Relaxed structures from a DFT study of BCl2 adsorbed on Ru(0001) precovered with 23.6 B per nm²

They can include metastable forms and reference structures, such as a clean host or a free molecule. Learned potentials proposed many of the starting structures, and made any amorphous part.

A slab (B25Cl2Ru64), relaxed in rev-vdW-DF2 with the first 32 atoms held:
91
Lattice="10.8425 0 0 -5.4212 9.3898 0 0 0 25" pbc="T T F"
Ru 0 1.565 6
Ru 2.711 1.565 6
Ru 5.421 1.565 6
Ru 8.132 1.565 6
Ru -1.355 3.912 6
Ru 1.355 3.912 6
Ru 4.066 3.912 6
Ru 6.777 3.912 6
Ru -2.711 6.26 6
Ru 0 6.26 6
Ru 2.711 6.26 6
Ru 5.421 6.26 6
Ru -4.066 8.607 6
Ru -1.355 8.607 6
Ru 1.355 8.607 6
Ru 4.066 8.607 6
Ru 1.355 0.783 8.138
Ru 4.066 0.783 8.138
Ru 6.777 0.783 8.138
Ru 9.487 0.783 8.138
Ru 0 3.13 8.138
Ru 2.711 3.13 8.138
Ru 5.421 3.13 8.138
Ru 8.132 3.13 8.138
Ru -1.355 5.477 8.138
Ru 1.355 5.477 8.138
Ru 4.066 5.477 8.138
Ru 6.777 5.477 8.138
Ru -2.711 7.825 8.138
Ru 0 7.825 8.138
Ru 2.711 7.825 8.138
Ru 5.421 7.825 8.138
Ru 5.384 1.596 10.225
Ru 8.123 1.581 10.204
Ru -1.354 3.879 10.242
Ru 6.81 3.898 10.24
Ru -2.714 6.25 10.247
Ru -0.001 6.284 10.241
Ru 2.7 6.288 10.209
Ru 5.452 6.273 10.228
Ru 0.031 1.571 10.253
Ru 2.689 1.575 10.258
Ru 1.396 3.912 10.284
Ru 4.047 3.906 10.268
Ru -4.05 8.61 10.312
Ru -1.356 8.588 10.281
Ru 1.382 8.58 10.274
Ru 4.053 8.59 10.278
Ru 9.525 0.748 12.334
Ru 6.723 0.768 12.271
Ru 1.354 5.503 12.339
Ru 4.093 5.507 12.308
Ru 4.068 0.807 12.37
Ru 0.061 3.132 12.362
Ru 5.386 3.13 12.369
Ru -1.347 5.485 12.353
Ru 1.302 0.785 12.52
Ru 6.754 5.471 12.459
Ru -2.711 7.786 12.485
Ru 5.498 7.77 12.454
Ru 0.017 7.851 12.497
Ru 8.123 3.046 12.571
Ru 2.714 3.264 12.725
Ru 2.707 7.906 12.671
B 8.084 1.353 13.714
B 2.73 6.164 13.788
B -1.192 3.802 13.871
B 2.677 1.603 13.97
B 6.574 3.913 13.992
B 5.02 9.181 13.983
B -1.225 6.893 14.058
B -1.343 8.556 14.089
B 5.535 0.082 14.199
B 4.177 2.399 14.222
B 8.118 4.456 14.205
B 5.311 5.388 14.231
B 1.727 9.326 14.231
B 0.251 4.544 14.28
B 1.875 4.731 14.307
B 3.603 4.687 14.268
B -2.826 6.198 14.263
B 6.36 6.71 14.332
B -2.926 9.331 14.308
B 3.393 9.324 14.315
B -4.362 8.477 14.386
B 5.048 3.734 14.62
B 3.99 0.742 14.685
B -1.339 5.325 14.652
B 4.742 9.185 15.665
Cl -0.321 1.38 16.435
Cl 4.403 7.795 16.726

A slab (B25Cl2Ru64), relaxed in rev-vdW-DF2 with the first 32 atoms held:
91
Lattice="10.8425 0 0 -5.4212 9.3898 0 0 0 25" pbc="T T F"
Ru 0 1.565 6
Ru 2.711 1.565 6
Ru 5.421 1.565 6
Ru 8.132 1.565 6
Ru -1.355 3.912 6
Ru 1.355 3.912 6
Ru 4.066 3.912 6
Ru 6.777 3.912 6
Ru -2.711 6.26 6
Ru 0 6.26 6
Ru 2.711 6.26 6
Ru 5.421 6.26 6
Ru -4.066 8.607 6
Ru -1.355 8.607 6
Ru 1.355 8.607 6
Ru 4.066 8.607 6
Ru 1.355 0.783 8.138
Ru 4.066 0.783 8.138
Ru 6.777 0.783 8.138
Ru 9.487 0.783 8.138
Ru 0 3.13 8.138
Ru 2.711 3.13 8.138
Ru 5.421 3.13 8.138
Ru 8.132 3.13 8.138
Ru -1.355 5.477 8.138
Ru 1.355 5.477 8.138
Ru 4.066 5.477 8.138
Ru 6.777 5.477 8.138
Ru -2.711 7.825 8.138
Ru 0 7.825 8.138
Ru 2.711 7.825 8.138
Ru 5.421 7.825 8.138
Ru 2.689 1.571 10.244
Ru 5.378 1.601 10.23
Ru 8.144 1.573 10.229
Ru -1.358 3.878 10.237
Ru -2.723 6.247 10.245
Ru 0.003 6.296 10.237
Ru 2.698 6.298 10.231
Ru 5.455 6.269 10.245
Ru -1.334 8.601 10.247
Ru 0.002 1.569 10.271
Ru 1.381 3.921 10.291
Ru 4.042 3.905 10.263
Ru 6.8 3.899 10.25
Ru -4.035 8.598 10.275
Ru 1.393 8.582 10.263
Ru 4.058 8.61 10.285
Ru 6.724 0.78 12.264
Ru -1.351 5.503 12.334
Ru 4.071 5.482 12.317
Ru 1.347 0.798 12.371
Ru 4.062 0.799 12.381
Ru 9.563 0.766 12.425
Ru 0.022 3.142 12.376
Ru 5.363 3.123 12.37
Ru 1.339 5.507 12.352
Ru 5.556 7.771 12.441
Ru 6.721 5.452 12.532
Ru -2.709 7.801 12.529
Ru 0.024 7.858 12.469
Ru 8.098 3.059 12.578
Ru 2.676 3.241 12.71
Ru 2.712 7.888 12.793
B 8.067 1.364 13.72
B 2.708 6.098 13.829
B 4.443 8.582 13.807
B 2.579 1.554 13.945
B -1.265 3.865 13.875
B -1.221 6.906 14.029
B 6.536 3.838 14.05
B -1.353 8.559 14.055
B 5.441 0.172 14.181
B 4.094 2.321 14.218
B 8.024 4.539 14.184
B -2.95 6.325 14.156
B 1.604 9.323 14.199
B 0.188 4.541 14.301
B 3.536 4.564 14.261
B 1.813 4.685 14.309
B 5.173 5.223 14.304
B -3.991 7.984 14.331
B -3.059 9.31 14.317
B 6.045 6.577 14.353
B 5.007 3.595 14.647
B -1.425 5.386 14.646
B 3.242 9.381 14.568
B 3.881 0.697 14.703
B 4.005 9.185 16.067
Cl -0.477 1.141 16.697
Cl 3.795 7.73 17.02

A slab (B25Cl2Ru64), relaxed in rev-vdW-DF2 with the first 32 atoms held:
91
Lattice="10.8425 0 0 -5.4212 9.3898 0 0 0 25" pbc="T T F"
Ru 0 1.565 6
Ru 2.711 1.565 6
Ru 5.421 1.565 6
Ru 8.132 1.565 6
Ru -1.355 3.912 6
Ru 1.355 3.912 6
Ru 4.066 3.912 6
Ru 6.777 3.912 6
Ru -2.711 6.26 6
Ru 0 6.26 6
Ru 2.711 6.26 6
Ru 5.421 6.26 6
Ru -4.066 8.607 6
Ru -1.355 8.607 6
Ru 1.355 8.607 6
Ru 4.066 8.607 6
Ru 1.355 0.783 8.138
Ru 4.066 0.783 8.138
Ru 6.777 0.783 8.138
Ru 9.487 0.783 8.138
Ru 0 3.13 8.138
Ru 2.711 3.13 8.138
Ru 5.421 3.13 8.138
Ru 8.132 3.13 8.138
Ru -1.355 5.477 8.138
Ru 1.355 5.477 8.138
Ru 4.066 5.477 8.138
Ru 6.777 5.477 8.138
Ru -2.711 7.825 8.138
Ru 0 7.825 8.138
Ru 2.711 7.825 8.138
Ru 5.421 7.825 8.138
Ru 0.034 1.578 10.247
Ru 2.687 1.576 10.243
Ru 5.4 1.598 10.242
Ru 8.119 1.583 10.202
Ru -1.356 3.88 10.244
Ru 6.808 3.896 10.242
Ru -0.008 6.287 10.237
Ru 2.7 6.292 10.21
Ru 5.45 6.271 10.227
Ru 1.392 3.909 10.281
Ru 4.047 3.905 10.269
Ru -2.718 6.257 10.255
Ru -4.045 8.616 10.303
Ru -1.357 8.585 10.273
Ru 1.383 8.58 10.29
Ru 4.051 8.588 10.27
Ru 9.55 0.745 12.302
Ru 6.702 0.752 12.343
Ru 1.346 5.503 12.331
Ru 4.088 5.505 12.311
Ru 4.05 0.81 12.352
Ru 0.052 3.139 12.37
Ru 5.374 3.134 12.376
Ru -1.355 5.494 12.352
Ru 5.484 7.768 12.427
Ru 6.741 5.462 12.481
Ru -2.727 7.791 12.541
Ru 0.008 7.84 12.504
Ru 1.275 0.787 12.553
Ru 8.118 3.042 12.568
Ru 2.703 3.261 12.716
Ru 2.722 7.903 12.675
B 8.133 1.346 13.696
B 2.719 6.158 13.786
B -1.215 3.812 13.867
B 2.686 1.604 13.96
B 6.557 3.895 14.004
B 5.111 9.225 14.019
B 5.557 0.121 14.061
B -1.241 6.891 14.069
B -1.294 8.55 14.104
B 4.152 2.429 14.219
B 8.088 4.469 14.188
B -2.861 6.218 14.245
B -4.247 8.389 14.242
B 0.229 4.544 14.28
B 1.852 4.732 14.3
B 3.58 4.664 14.267
B 5.266 5.383 14.258
B -2.881 9.339 14.303
B 1.848 9.282 14.272
B 3.526 9.337 14.288
B 6.297 6.683 14.366
B 5.04 3.733 14.639
B 4.021 0.758 14.659
B -1.37 5.329 14.652
B 1.216 9.204 15.879
Cl 0.927 7.647 16.636
Cl 6.714 1.268 16.879

A slab (B25Cl2Ru64), relaxed in rev-vdW-DF2 with the first 32 atoms held:
91
Lattice="10.8425 0 0 -5.4212 9.3898 0 0 0 25" pbc="T T F"
Ru 0 1.565 6
Ru 2.711 1.565 6
Ru 5.421 1.565 6
Ru 8.132 1.565 6
Ru -1.355 3.912 6
Ru 1.355 3.912 6
Ru 4.066 3.912 6
Ru 6.777 3.912 6
Ru -2.711 6.26 6
Ru 0 6.26 6
Ru 2.711 6.26 6
Ru 5.421 6.26 6
Ru -4.066 8.607 6
Ru -1.355 8.607 6
Ru 1.355 8.607 6
Ru 4.066 8.607 6
Ru 1.355 0.783 8.138
Ru 4.066 0.783 8.138
Ru 6.777 0.783 8.138
Ru 9.487 0.783 8.138
Ru 0 3.13 8.138
Ru 2.711 3.13 8.138
Ru 5.421 3.13 8.138
Ru 8.132 3.13 8.138
Ru -1.355 5.477 8.138
Ru 1.355 5.477 8.138
Ru 4.066 5.477 8.138
Ru 6.777 5.477 8.138
Ru -2.711 7.825 8.138
Ru 0 7.825 8.138
Ru 2.711 7.825 8.138
Ru 5.421 7.825 8.138
Ru 0.03 1.578 10.249
Ru 5.391 1.597 10.237
Ru 8.12 1.583 10.204
Ru 6.811 3.897 10.238
Ru -0.008 6.285 10.221
Ru 2.699 6.287 10.205
Ru 5.455 6.269 10.228
Ru 2.696 1.568 10.25
Ru -1.361 3.877 10.25
Ru 1.39 3.906 10.292
Ru 4.047 3.908 10.264
Ru -2.724 6.257 10.26
Ru -4.044 8.61 10.306
Ru -1.358 8.593 10.273
Ru 1.383 8.577 10.277
Ru 4.053 8.59 10.273
Ru 9.54 0.747 12.323
Ru 6.735 0.75 12.299
Ru 1.327 5.504 12.334
Ru 4.086 5.51 12.301
Ru 4.098 0.787 12.416
Ru 0.036 3.144 12.377
Ru 5.362 3.129 12.396
Ru -1.358 5.503 12.352
Ru -0.017 7.827 12.446
Ru 5.482 7.77 12.443
Ru 1.279 0.769 12.495
Ru 6.731 5.482 12.499
Ru 8.108 3.036 12.584
Ru -2.726 7.818 12.591
Ru 2.688 3.282 12.713
Ru 2.72 7.908 12.664
B 8.117 1.345 13.731
B 2.706 6.163 13.773
B 2.632 1.575 13.881
B -1.231 3.828 13.88
B 6.519 3.905 13.991
B 5.066 9.172 14.027
B 0.207 9.351 14.048
B 4.182 2.345 14.072
B -1.27 6.912 14.092
B 8.065 4.492 14.163
B 3.568 4.702 14.241
B -2.896 6.244 14.245
B -1.291 8.568 14.178
B 0.214 4.555 14.287
B 1.841 4.739 14.307
B 5.235 5.333 14.312
B -4.27 8.347 14.296
B 1.819 9.31 14.269
B 3.48 9.33 14.329
B 6.239 6.649 14.398
B -2.94 9.351 14.362
B 5 3.668 14.678
B -1.395 5.347 14.654
B 3.977 0.77 14.786
B 4.591 2.187 15.852
Cl 6.186 1.859 16.655
Cl 3.234 2.637 16.978

A slab (B25Cl2Ru64), relaxed in rev-vdW-DF2 with the first 32 atoms held:
91
Lattice="10.8425 0 0 -5.4212 9.3898 0 0 0 25" pbc="T T F"
Ru 0 1.565 6
Ru 2.711 1.565 6
Ru 5.421 1.565 6
Ru 8.132 1.565 6
Ru -1.355 3.912 6
Ru 1.355 3.912 6
Ru 4.066 3.912 6
Ru 6.777 3.912 6
Ru -2.711 6.26 6
Ru 0 6.26 6
Ru 2.711 6.26 6
Ru 5.421 6.26 6
Ru -4.066 8.607 6
Ru -1.355 8.607 6
Ru 1.355 8.607 6
Ru 4.066 8.607 6
Ru 1.355 0.783 8.138
Ru 4.066 0.783 8.138
Ru 6.777 0.783 8.138
Ru 9.487 0.783 8.138
Ru 0 3.13 8.138
Ru 2.711 3.13 8.138
Ru 5.421 3.13 8.138
Ru 8.132 3.13 8.138
Ru -1.355 5.477 8.138
Ru 1.355 5.477 8.138
Ru 4.066 5.477 8.138
Ru 6.777 5.477 8.138
Ru -2.711 7.825 8.138
Ru 0 7.825 8.138
Ru 2.711 7.825 8.138
Ru 5.421 7.825 8.138
Ru 5.391 1.603 10.244
Ru 8.113 1.581 10.204
Ru -1.359 3.877 10.247
Ru 6.813 3.895 10.24
Ru -0.003 6.285 10.236
Ru 2.696 6.287 10.202
Ru 5.447 6.268 10.226
Ru 0.031 1.571 10.25
Ru 2.687 1.569 10.251
Ru 1.395 3.912 10.284
Ru 4.049 3.903 10.271
Ru -2.712 6.256 10.252
Ru -4.046 8.617 10.308
Ru -1.356 8.59 10.279
Ru 1.385 8.58 10.281
Ru 4.051 8.586 10.274
Ru 9.532 0.739 12.316
Ru 6.735 0.756 12.292
Ru 1.348 5.495 12.341
Ru 4.106 5.493 12.306
Ru 4.066 0.803 12.368
Ru 0.053 3.135 12.363
Ru 5.38 3.125 12.43
Ru -1.347 5.495 12.352
Ru 6.75 5.486 12.437
Ru 5.478 7.762 12.424
Ru -2.723 7.789 12.543
Ru 0.014 7.848 12.492
Ru 1.271 0.78 12.558
Ru 8.135 3.035 12.575
Ru 2.696 3.251 12.684
Ru 2.725 7.89 12.673
B 8.111 1.343 13.728
B 2.748 6.12 13.784
B -1.188 3.813 13.876
B 6.577 3.946 13.942
B 2.688 1.609 13.954
B 5.044 9.19 14.024
B 4.157 2.448 14.148
B -1.232 6.904 14.072
B -1.303 8.568 14.106
B 5.58 0.086 14.181
B 8.124 4.478 14.169
B 3.64 4.588 14.238
B 5.279 5.368 14.211
B -4.283 8.424 14.246
B 1.783 9.311 14.25
B 0.268 4.522 14.285
B 1.891 4.719 14.31
B -2.845 6.211 14.275
B -2.893 9.347 14.302
B 3.453 9.322 14.325
B 6.325 6.68 14.359
B -1.338 5.337 14.646
B 4.018 0.774 14.664
B 5.114 3.718 14.854
B 5.412 3.197 16.432
Cl 6.822 2.258 16.903
Cl 4.246 3.634 17.675
